Relaxed structures from a DFT study of Ta(HI)NI3 adsorbed on N-terminated ε-TaN(10-11)

They can include metastable forms and reference structures, such as a clean host or a free molecule. Learned potentials proposed many of the starting structures, and made any amorphous part.

A slab (HI4N49Ta49), relaxed in rev-vdW-DF2 with the first 56 atoms held:
103
Lattice="10.7408 0 0 0 10.4199 0 0 0 27.5" pbc="T T F"
N 3.712 1.023 6
N 9.083 3.628 6
N 3.712 6.233 6
N 9.083 8.838 6
Ta 5.541 0 6.553
Ta 0.17 2.605 6.553
Ta 5.541 5.21 6.553
Ta 0.17 7.815 6.553
Ta 2.224 0 6.961
N 7.594 0.559 6.961
Ta 7.594 2.605 6.961
N 2.224 3.164 6.961
Ta 2.224 5.21 6.961
N 7.594 5.769 6.961
Ta 7.594 7.815 6.961
N 2.224 8.374 6.961
Ta 9.648 0 7.369
Ta 4.277 2.605 7.369
Ta 9.648 5.21 7.369
Ta 4.277 7.815 7.369
N 0.735 1.023 7.922
N 6.106 3.628 7.922
N 0.735 6.233 7.922
N 6.106 8.838 7.922
N 5.292 1.023 8.447
N 10.662 3.628 8.447
N 5.292 6.233 8.447
N 10.662 8.838 8.447
Ta 7.12 0 9
Ta 1.75 2.605 9
Ta 7.12 5.21 9
Ta 1.75 7.815 9
Ta 3.803 0 9.408
N 9.174 0.559 9.408
Ta 9.174 2.605 9.408
N 3.803 3.164 9.408
Ta 3.803 5.21 9.408
N 9.174 5.769 9.408
Ta 9.174 7.815 9.408
N 3.803 8.374 9.408
Ta 0.486 0 9.816
Ta 5.857 2.605 9.816
Ta 0.486 5.21 9.816
Ta 5.857 7.815 9.816
N 2.315 1.023 10.369
N 7.685 3.628 10.369
N 2.315 6.233 10.369
N 7.685 8.838 10.369
N 6.872 1.023 10.894
N 1.501 3.628 10.894
N 6.872 6.233 10.894
N 1.501 8.838 10.894
Ta 8.7 0 11.447
Ta 3.33 2.605 11.447
Ta 8.7 5.21 11.447
Ta 3.33 7.815 11.447
Ta 5.391 5.202 11.848
N 0.008 5.757 11.847
Ta 0.016 7.8 11.843
Ta 5.38 10.415 11.838
N 0.007 0.555 11.87
Ta 0.014 2.594 11.861
N 5.388 3.161 11.851
N 5.387 8.376 11.855
Ta 7.451 2.608 12.273
Ta 2.066 5.207 12.257
Ta 7.449 7.813 12.261
Ta 2.064 10.415 12.262
N 3.907 1.02 12.788
N 9.259 3.622 12.81
N 3.899 6.232 12.793
N 9.28 8.842 12.803
N 3.039 3.606 13.33
N 3.048 8.819 13.326
N 8.415 0.997 13.38
N 8.424 6.21 13.361
Ta 4.979 2.623 13.927
Ta 10.354 5.188 13.912
Ta 4.976 7.841 13.927
Ta 10.338 10.391 13.98
Ta 1.504 7.78 14.232
N 1.646 0.592 14.293
Ta 1.488 2.614 14.255
N 6.96 3.213 14.251
Ta 6.853 5.213 14.263
N 1.634 5.77 14.306
N 6.972 8.396 14.252
Ta 6.896 10.411 14.36
Ta 3.725 0.043 14.6
Ta 3.719 5.243 14.591
Ta 9.002 2.605 14.735
Ta 9.046 7.819 14.679
N 0.022 3.598 15.116
N 0.053 8.707 15.119
N 5.336 1.012 15.171
N 5.35 6.192 15.154
N 9.918 0.973 15.741
Ta 8.626 0.226 16.81
I 7.981 2.97 17.395
I 8.444 7.749 17.381
I 5.594 10.372 17.974
I 9.586 0.218 19.428
H 5.83 9.744 19.482

A slab (HI4N49Ta49), relaxed in rev-vdW-DF2 with the first 56 atoms held:
103
Lattice="10.7408 0 0 0 10.4199 0 0 0 27.5" pbc="T T F"
N 3.712 1.023 6
N 9.083 3.628 6
N 3.712 6.233 6
N 9.083 8.838 6
Ta 5.541 0 6.553
Ta 0.17 2.605 6.553
Ta 5.541 5.21 6.553
Ta 0.17 7.815 6.553
Ta 2.224 0 6.961
N 7.594 0.559 6.961
Ta 7.594 2.605 6.961
N 2.224 3.164 6.961
Ta 2.224 5.21 6.961
N 7.594 5.769 6.961
Ta 7.594 7.815 6.961
N 2.224 8.374 6.961
Ta 9.648 0 7.369
Ta 4.277 2.605 7.369
Ta 9.648 5.21 7.369
Ta 4.277 7.815 7.369
N 0.735 1.023 7.922
N 6.106 3.628 7.922
N 0.735 6.233 7.922
N 6.106 8.838 7.922
N 5.292 1.023 8.447
N 10.662 3.628 8.447
N 5.292 6.233 8.447
N 10.662 8.838 8.447
Ta 7.12 0 9
Ta 1.75 2.605 9
Ta 7.12 5.21 9
Ta 1.75 7.815 9
Ta 3.803 0 9.408
N 9.174 0.559 9.408
Ta 9.174 2.605 9.408
N 3.803 3.164 9.408
Ta 3.803 5.21 9.408
N 9.174 5.769 9.408
Ta 9.174 7.815 9.408
N 3.803 8.374 9.408
Ta 0.486 0 9.816
Ta 5.857 2.605 9.816
Ta 0.486 5.21 9.816
Ta 5.857 7.815 9.816
N 2.315 1.023 10.369
N 7.685 3.628 10.369
N 2.315 6.233 10.369
N 7.685 8.838 10.369
N 6.872 1.023 10.894
N 1.501 3.628 10.894
N 6.872 6.233 10.894
N 1.501 8.838 10.894
Ta 8.7 0 11.447
Ta 3.33 2.605 11.447
Ta 8.7 5.21 11.447
Ta 3.33 7.815 11.447
N 0.014 0.553 11.843
Ta 5.391 5.199 11.848
Ta 0.021 7.8 11.847
N 5.377 8.372 11.85
Ta 5.39 0.001 11.874
Ta 0.014 2.603 11.858
N 5.386 3.16 11.851
N 0.019 5.761 11.86
Ta 7.433 2.602 12.276
Ta 2.073 5.209 12.273
Ta 7.43 7.82 12.267
Ta 2.072 10.41 12.253
N 3.903 1.057 12.795
N 9.267 3.639 12.792
N 3.905 6.228 12.784
N 9.268 8.83 12.781
N 8.426 6.218 13.316
N 8.415 0.972 13.377
N 3.024 3.596 13.356
N 3.046 8.771 13.374
Ta 4.96 2.62 13.918
Ta 10.358 5.209 13.933
Ta 4.982 7.784 13.902
Ta 10.35 10.41 13.89
N 1.602 0.559 14.255
Ta 1.496 2.565 14.314
N 6.97 3.205 14.297
Ta 6.906 5.211 14.257
N 1.647 5.795 14.332
Ta 1.48 7.802 14.309
N 7.002 8.403 14.323
Ta 6.848 10.408 14.316
Ta 3.642 0.043 14.617
Ta 9.094 2.617 14.629
Ta 9.097 7.837 14.584
Ta 3.697 5.207 14.651
N 5.419 6.18 15.116
N 10.735 3.575 15.153
N 10.696 8.818 15.169
N 5.359 0.991 15.364
N 4.239 3.595 15.786
Ta 4.117 1.958 16.666
I 3.169 8.566 16.737
I 8.612 0.816 16.831
I 1.66 2.008 17.823
H 7.167 1.266 17.933
I 5.528 1.486 19.064
